Relaxed structures from a DFT study of interstitial O in amorphous In-Ga oxide (In:Ga = 1:1)

They can include metastable forms and reference structures, such as a clean host or a free molecule. Learned potentials proposed many of the starting structures, and made any amorphous part.

A periodic cell (Ga36In36O109, charge -2), relaxed in HSE06:
181
Lattice="13.1988 0 0 0 13.1988 0 0 0 13.1988" pbc="T T T"
Ga 7.457 12.278 0.091
O 6.421 3.48 0.204
In 12.398 9.685 0.178
O 11.828 3.218 0.26
In 7.042 7.53 0.275
In 4.939 10.05 0.306
O 3.049 6.412 0.433
Ga 10.503 12.995 0.354
Ga 5.998 1.66 0.508
Ga 5.16 4.79 0.538
O 9.046 6.938 0.598
O 2.996 9.257 0.556
O 11.799 11.731 0.808
O 1.527 11.909 0.98
O 1.264 4.685 1.154
O 12.947 1.126 1.263
In 8.687 3.091 1.341
In 12.4 4.916 1.374
O 6.604 9.228 1.394
O 9.931 1.173 1.486
O 5.972 6.132 1.556
O 4.083 11.234 1.705
Ga 13.173 12.588 1.689
O 4.787 1.002 1.768
O 12.005 6.891 1.849
O 0.529 9.46 1.797
O 4.055 4.093 1.922
Ga 10.225 7.48 1.891
O 10.685 9.255 1.898
Ga 2.326 10.39 1.864
O 7.119 12.255 1.891
Ga 11.6 2.284 2.059
O 10.431 4.05 2.147
O 7.237 1.904 2.239
In 2.711 5.804 2.471
Ga 4.01 2.386 2.649
Ga 13.146 8.034 2.836
In 5.269 12.323 2.922
O 12.827 3.571 3.002
O 7.975 4.342 2.998
In 8.351 0.332 3.192
Ga 6.925 9.251 3.159
O 2.383 1.83 3.332
Ga 5.828 6.248 3.424
O 1.11 6.789 3.47
O 9.753 6.765 3.53
O 4.147 7.054 3.548
O 12.968 12.269 3.464
Ga 9.632 4.912 3.595
O 9.966 12.283 3.556
O 11.31 1.572 3.74
O 2.43 10.156 3.707
In 10.569 10.285 3.654
Ga 6.86 3.099 3.805
Ga 1.188 3.187 3.785
O 6.979 7.584 3.924
O 5.097 2.536 4.149
O 5.634 10.173 4.068
O 2.412 4.516 4.214
O 8.526 9.707 4.153
O 12.491 9.042 4.253
Ga 11.478 13.03 4.364
In 0.674 10.793 4.643
O 6.984 12.515 4.616
O 4.257 12.958 4.638
O 8.015 1.916 4.722
O 5.99 4.878 4.708
In 3.979 8.915 4.659
O 10.476 4.275 5.066
In 2.509 0.827 5.199
In 8.73 7.696 5.18
O 0.725 2.35 5.442
O 11.537 11.07 5.414
In 11.801 2.639 5.471
In 4.21 3.874 5.519
In 1.395 6.236 5.492
In 7.447 10.729 5.731
O 2.501 8.032 5.778
O 1.405 12.458 5.807
Ga 5.648 13.088 5.798
O 8.428 5.893 6.038
O 11.49 0.511 6.058
O 0.004 4.788 6.338
O 10.236 8.368 6.448
In 12.125 9.087 6.427
Ga 7.735 1.918 6.533
O 3.192 2.239 6.61
O 4.965 9.565 6.639
Ga 9.639 4.474 6.697
O 2.854 5.093 6.694
Ga 6.811 5.263 6.658
O 0.787 10.132 6.674
O 5.966 1.387 6.762
O 5.452 6.758 6.753
O 7.629 8.875 6.852
O 8.009 3.632 6.99
O 0.185 7.464 7.043
In 1.467 3.433 7.232
O 9.006 11.311 7.178
O 6.278 11.841 7.157
In 10.966 12.13 7.235
O 10.87 3.045 7.308
O 5.363 4.238 7.282
Ga 1.851 8.704 7.402
Ga 1.852 11.709 7.417
O 3.703 12.627 7.414
Ga 5.993 8.307 7.522
O 8.714 0.93 7.715
Ga 4.035 6.05 7.743
Ga 4.657 11.012 7.8
In 12.368 5.829 7.997
O 10.315 5.515 8.105
O 2.907 10.273 8.074
In 9.372 9.326 8.155
O 11.467 10.233 8.196
In 4.448 1.268 8.254
O 2.911 7.422 8.353
Ga 10.186 1.863 8.482
O 7.197 5.578 8.613
In 7.805 12.402 8.675
O 11.228 0.349 8.846
O 0.998 4.851 8.858
O 1.196 2.2 9.016
O 0.905 12.168 8.954
Ga 5.8 4.233 9.136
Ga 8.862 6.082 9.141
O 4.422 2.956 9.381
O 5.885 8.219 9.357
O 1.108 9.072 9.382
O 4.486 5.564 9.5
O 6.239 0.374 9.643
O 9.389 7.789 9.574
O 8.25 10.488 9.69
O 4.972 10.821 9.686
Ga 1.474 0.536 9.775
In 1.539 6.879 9.755
In 12.819 10.482 9.844
O 12.613 6.853 9.874
O 3.312 0.595 9.999
O 9.608 2.516 10.097
In 2.948 9.853 10.172
Ga 0.812 3.666 10.258
O 8.832 13.025 10.423
O 6.808 3.426 10.501
Ga 10.665 13.122 10.537
In 6.611 9.661 10.681
O 11.134 11.359 10.697
In 7.773 1.581 10.791
O 12.374 3.099 10.782
O 9.008 5.448 10.911
In 4.973 6.973 10.855
In 4.842 12.63 11.008
O 2.981 7.899 11.107
In 3.767 2.528 11.258
O 1.173 5.51 11.427
O 0.942 0.257 11.549
In 9.542 10.341 11.518
In 10.62 3.827 11.562
O 3.193 11.325 11.646
Ga 12.788 6.576 11.691
O 1.749 2.997 11.787
Ga 7.514 4.499 11.81
In 9.743 7.259 11.778
O 0.448 10.532 11.804
O 8.15 8.797 11.948
O 11.012 8.899 12.041
O 11.171 0.722 12.089
O 6.396 5.955 12.118
O 5.47 8.554 12.145
O 4.821 1.133 12.273
O 3.98 4.366 12.311
O 6.184 11.352 12.254
Ga 1.56 11.879 12.323
In 13.031 1.827 12.449
O 11.338 5.76 12.362
O 8.864 3.479 12.576
O 0.426 7.85 12.694
O 7.417 0.856 12.778
Ga 2.233 4.777 12.81
Ga 2.252 7.872 12.882
O 9.188 11.758 13.034
